Relaxed crystal structures

KLaCu4 (P6/mmm), relaxed in PBE:
{"group": "P6/mmm", "cell": {"a": 4.328, "c": 8.719}, "sites": [["K", "1a", 0, 0, 0], ["La", "1b", 0, 0, 0.5], ["Cu", "4h", "1/3", "2/3", 0.2903]]}

BaYCu4 (Pmma), relaxed in r2SCAN:
{"group": "Pmma", "cell": {"a": 4.322, "b": 7.916, "c": 7.492}, "sites": [["Ba", "2e", 0.25, 0, 0.2604], ["Y", "2f", 0.25, 0.5, 0.2277], ["Cu", "4k", 0.25, 0.2869, 0.9133], ["Cu", "4k", 0.25, 0.3283, 0.5818]]}

BaScCu4 (P6/mmm), relaxed in PBE:
{"group": "P6/mmm", "cell": {"a": 4.332, "c": 7.562}, "sites": [["Ba", "1a", 0, 0, 0], ["Sc", "1b", 0, 0, 0.5], ["Cu", "4h", "1/3", "2/3", 0.3256]]}

BaScCu4 (P6/mmm), relaxed in r2SCAN:
{"group": "P6/mmm", "cell": {"a": 4.296, "c": 7.514}, "sites": [["Ba", "1a", 0, 0, 0], ["Sc", "1b", 0, 0, 0.5], ["Cu", "4h", "1/3", "2/3", 0.3288]]}

BaZrCu4 (P6/mmm), relaxed in PBE:
{"group": "P6/mmm", "cell": {"a": 4.328, "c": 7.535}, "sites": [["Ba", "1a", 0, 0, 0], ["Zr", "1b", 0, 0, 0.5], ["Cu", "4h", "1/3", "2/3", 0.324]]}

BaMgCu4 (P6/mmm), relaxed in PBE:
{"group": "P6/mmm", "cell": {"a": 4.333, "c": 7.385}, "sites": [["Ba", "1a", 0, 0, 0], ["Mg", "1b", 0, 0, 0.5], ["Cu", "4h", "1/3", "2/3", 0.3284]]}

BaLuCu4 (P6/mmm), relaxed in r2SCAN:
{"group": "P6/mmm", "cell": {"a": 4.331, "c": 7.704}, "sites": [["Ba", "1a", 0, 0, 0], ["Lu", "1b", 0, 0, 0.5], ["Cu", "4h", "1/3", "2/3", 0.3187]]}

Lu2Cu7 (C2/m), relaxed in r2SCAN:
{"group": "C2/m", "cell": {"a": 4.918, "b": 8.461, "c": 6.483, "beta": 105.24}, "sites": [["Lu", "4i", 0.3973, 0, 0.7287], ["Cu", "2a", 0, 0, 0], ["Cu", "4e", 0.25, 0.25, 0], ["Cu", "8j", 0.1184, 0.168, 0.3443]]}
